Relaxed structures: Im-3m Fe(110) on Pm-3m KMgF3(100)

8 cells of Fe(110) on 3 of KMgF3(100), with [001] along [011]; the film is strained by +3.8% and −2.2% in the plane and −0.9% along its normal. The learned potential PET-MAD placed the film on the substrate, for up to three pairs of terminations. DFT then relaxed up to 6 Å on each side of the interface, with the rest of the substrate held and the rest of the film rigid, and the same atoms of each slab alone.

The interface (F45Fe48K15Mg15), relaxed in r2SCAN+rVV10:
123
Lattice="3.95 3.95 0 -7.9 3.95 0 0 0 44.8" pbc="T T F"
F -1.979 1.975 7.155
F 1.971 1.975 7.155
K -3.951 3.949 7.23
K -0.001 3.949 7.23
K 3.949 3.949 7.23
F -1.979 5.925 7.155
Mg -1.978 1.975 9.134
F -0.002 1.975 9.149
Mg 1.972 1.975 9.134
F -3.952 5.925 9.149
Mg -1.978 5.925 9.134
F -0.002 5.925 9.149
F -5.926 3.95 9.15
F -1.976 3.95 9.15
F 1.974 3.95 9.15
F -1.977 1.975 11.127
F 1.973 1.975 11.127
K -3.953 3.946 11.138
K -0.003 3.946 11.138
K 3.947 3.946 11.138
F -1.977 5.925 11.127
F -3.95 1.975 13.112
Mg -1.975 1.975 13.112
F 0 1.975 13.112
Mg 1.975 1.975 13.112
F -5.925 3.95 13.112
F -1.975 3.95 13.112
F 1.975 3.95 13.112
F -3.95 5.925 13.112
Mg -1.975 5.925 13.112
K 0 0 15.088
F -1.975 1.975 15.088
F 1.975 1.975 15.088
K -3.95 3.95 15.088
K 0 3.95 15.088
F -1.975 5.925 15.088
F -3.95 1.975 17.062
Mg -1.975 1.975 17.062
F 0 1.975 17.062
Mg 1.975 1.975 17.062
F -5.925 3.95 17.062
F -1.975 3.95 17.062
F 1.975 3.95 17.062
F -3.95 5.925 17.062
Mg -1.975 5.925 17.062
K 0 0 19.038
F -1.975 1.975 19.038
F 1.975 1.975 19.038
K -3.95 3.95 19.038
K 0 3.95 19.038
F -1.975 5.925 19.038
Mg -1.976 1.974 21.018
F 0.012 1.976 21.043
F -1.975 3.948 21.016
F -5.927 3.95 21.04
F 1.973 3.952 21.015
Mg -5.912 5.928 21.024
F -3.951 5.925 20.979
Mg -1.99 5.922 21.023
F -0.013 5.925 21.042
K 0.007 0.037 23.019
F -1.977 1.972 22.982
K -3.959 3.914 23.016
K -0.003 3.95 23.013
F -5.806 5.941 23.014
F -2.094 5.911 23.014
F 0.016 2.039 24.902
F -5.924 3.95 24.932
F -0.017 5.861 24.906
Mg -1.976 1.977 24.951
Mg 1.971 1.984 24.977
F -2.059 3.939 24.969
F 2.052 3.963 24.983
Mg -1.972 5.915 24.976
F -3.952 5.912 25.378
Fe 0.262 2.705 27.67
Fe -2.199 3.211 27.735
Fe -4.708 3.655 27.662
Fe -7.129 4.238 27.659
Fe 2.209 4.683 27.728
Fe -0.255 5.187 27.669
Fe -2.703 5.683 27.79
Fe -5.185 6.16 27.785
Fe -0.737 1.738 29.71
Fe -3.204 2.205 29.711
Fe 1.24 3.696 29.714
Fe -1.23 4.198 29.716
Fe -3.71 4.675 29.709
Fe -6.18 5.18 29.725
Fe -1.711 6.664 29.727
Fe -4.18 7.169 29.707
Fe -2.219 3.205 31.748
Fe 2.228 4.689 31.747
Fe -2.713 5.675 31.747
Fe -5.177 6.169 31.746
Fe 0.251 2.713 31.751
Fe -4.685 3.698 31.755
Fe -7.156 4.196 31.754
Fe -0.242 5.181 31.752
Fe -0.736 1.725 33.774
Fe -3.205 2.219 33.774
Fe 1.239 3.7 33.774
Fe -1.23 4.194 33.774
Fe -3.699 4.688 33.774
Fe -6.167 5.181 33.774
Fe -1.724 6.663 33.774
Fe -4.192 7.156 33.774
Fe 0.251 2.713 35.775
Fe -2.217 3.206 35.775
Fe -4.686 3.7 35.775
Fe -7.155 4.194 35.775
Fe 2.226 4.688 35.775
Fe -0.242 5.181 35.775
Fe -2.711 5.675 35.775
Fe -5.18 6.169 35.775
Fe -0.736 1.725 37.776
Fe -3.205 2.219 37.776
Fe 1.239 3.7 37.776
Fe -1.23 4.194 37.776
Fe -3.699 4.688 37.776
Fe -6.167 5.181 37.776
Fe -1.724 6.663 37.776
Fe -4.192 7.156 37.776

The strained slab of Im-3m Fe(110) alone (Fe48), relaxed in r2SCAN+rVV10:
48
Lattice="3.95 3.95 0 -7.9 3.95 0 0 0 23.04" pbc="T T F"
Fe 0.248 2.71 6.503
Fe -2.221 3.204 6.503
Fe -4.69 3.698 6.503
Fe -7.158 4.191 6.503
Fe 2.223 4.685 6.503
Fe -0.246 5.179 6.503
Fe -2.715 5.673 6.503
Fe -5.183 6.167 6.503
Fe -0.74 1.723 8.494
Fe -3.208 2.216 8.494
Fe 1.235 3.698 8.494
Fe -1.234 4.191 8.494
Fe -3.702 4.685 8.494
Fe -6.171 5.179 8.494
Fe -1.727 6.66 8.494
Fe -4.196 7.154 8.494
Fe 0.248 2.71 10.514
Fe -2.221 3.204 10.514
Fe -4.69 3.698 10.514
Fe -7.158 4.192 10.514
Fe 2.223 4.685 10.514
Fe -0.246 5.179 10.514
Fe -2.715 5.673 10.514
Fe -5.183 6.167 10.514
Fe -0.74 1.723 12.521
Fe -3.208 2.217 12.521
Fe 1.235 3.698 12.521
Fe -1.234 4.192 12.521
Fe -3.702 4.685 12.521
Fe -6.171 5.179 12.521
Fe -1.727 6.66 12.521
Fe -4.196 7.154 12.521
Fe 0.248 2.71 14.521
Fe -2.221 3.204 14.521
Fe -4.69 3.698 14.521
Fe -7.159 4.192 14.521
Fe 2.223 4.685 14.521
Fe -0.246 5.179 14.521
Fe -2.715 5.673 14.521
Fe -5.184 6.167 14.521
Fe -0.74 1.723 16.523
Fe -3.208 2.217 16.523
Fe 1.235 3.698 16.523
Fe -1.234 4.192 16.523
Fe -3.702 4.685 16.523
Fe -6.171 5.179 16.523
Fe -1.727 6.66 16.523
Fe -4.196 7.154 16.523

The interface (F45Fe48K15Mg15), relaxed in r2SCAN+rVV10:
123
Lattice="3.95 3.95 0 -7.9 3.95 0 0 0 44.8" pbc="T T F"
F -0.003 1.976 6.872
F -5.934 3.95 6.872
F -1.984 3.949 6.872
F 1.966 3.95 6.872
F -3.953 5.926 6.872
F -0.003 5.926 6.872
Mg -1.979 1.976 6.981
Mg 1.971 1.976 6.981
Mg -1.979 5.926 6.981
F -1.976 1.975 8.92
F 1.974 1.975 8.92
K -3.953 3.949 8.865
K -0.003 3.949 8.865
K 3.947 3.949 8.865
F -1.976 5.925 8.92
Mg -1.974 1.976 10.901
F -0.002 1.974 10.893
Mg 1.976 1.976 10.901
F -5.929 3.95 10.893
F -1.979 3.95 10.893
F 1.971 3.95 10.893
F -3.952 5.925 10.893
Mg -1.974 5.926 10.901
F -0.002 5.925 10.893
K 0 0 12.882
F -1.975 1.975 12.882
F 1.975 1.975 12.882
K -3.95 3.95 12.882
K 0 3.95 12.882
F -1.975 5.925 12.882
F -3.95 1.975 14.856
Mg -1.975 1.975 14.856
F 0 1.975 14.856
Mg 1.975 1.975 14.856
F -5.925 3.95 14.856
F -1.975 3.95 14.856
F 1.975 3.95 14.856
F -3.95 5.925 14.856
Mg -1.975 5.925 14.856
K 0 0 16.831
F -1.975 1.975 16.831
F 1.975 1.975 16.831
K -3.95 3.95 16.831
K 0 3.95 16.831
F -1.975 5.925 16.831
F -3.95 1.975 18.806
Mg -1.975 1.975 18.806
F 0 1.975 18.806
Mg 1.975 1.975 18.806
F -5.925 3.95 18.806
F -1.975 3.95 18.806
F 1.975 3.95 18.806
F -3.95 5.925 18.806
Mg -1.975 5.925 18.806
F -1.973 1.974 20.794
F 1.977 1.977 20.794
K 0.002 3.949 20.779
K -3.948 3.95 20.779
F -1.976 5.923 20.793
K -3.949 7.899 20.779
F -3.947 1.974 22.756
Mg -1.973 1.974 22.792
F 0.001 1.973 22.761
F 1.976 3.947 22.765
F -5.921 3.95 22.754
F -1.972 3.951 22.766
Mg -5.924 5.923 22.793
F -3.947 5.926 22.767
Mg -1.97 5.927 22.791
K -3.941 3.952 24.648
K -3.948 7.898 24.649
K 0 3.951 24.652
F -1.98 1.971 24.776
F -5.93 5.909 24.781
F -1.956 5.944 24.779
Fe -5.934 5.063 27.846
Fe -1.485 6.538 27.84
Fe -0.497 1.61 27.907
Fe -2.967 2.093 27.865
Fe 1.478 3.578 27.919
Fe -0.99 4.075 27.951
Fe -3.469 4.56 27.962
Fe -3.949 7.034 27.955
Fe 0.49 2.591 29.905
Fe -1.982 3.083 29.904
Fe -4.454 3.574 29.902
Fe -6.912 4.075 29.9
Fe 2.464 4.567 29.904
Fe -0.003 5.064 29.902
Fe -2.47 5.556 29.905
Fe -4.945 6.044 29.902
Fe -0.499 1.605 31.934
Fe -2.967 2.096 31.935
Fe 1.477 3.578 31.932
Fe -0.992 4.075 31.931
Fe -3.462 4.566 31.93
Fe -5.931 5.06 31.934
Fe -1.484 6.543 31.935
Fe -3.953 7.035 31.931
Fe 0.489 2.592 33.955
Fe -1.98 3.085 33.955
Fe -4.448 3.579 33.955
Fe -6.917 4.073 33.955
Fe 2.464 4.567 33.955
Fe -0.005 5.06 33.955
Fe -2.473 5.554 33.955
Fe -4.942 6.048 33.955
Fe -0.498 1.604 35.956
Fe -2.967 2.098 35.956
Fe 1.477 3.579 35.956
Fe -0.992 4.073 35.956
Fe -3.461 4.567 35.956
Fe -5.929 5.06 35.956
Fe -1.486 6.542 35.956
Fe -3.955 7.035 35.956
Fe 0.489 2.592 37.957
Fe -1.98 3.085 37.957
Fe -4.448 3.579 37.957
Fe -6.917 4.073 37.957
Fe 2.464 4.567 37.957
Fe -0.005 5.06 37.957
Fe -2.473 5.554 37.957
Fe -4.942 6.048 37.957
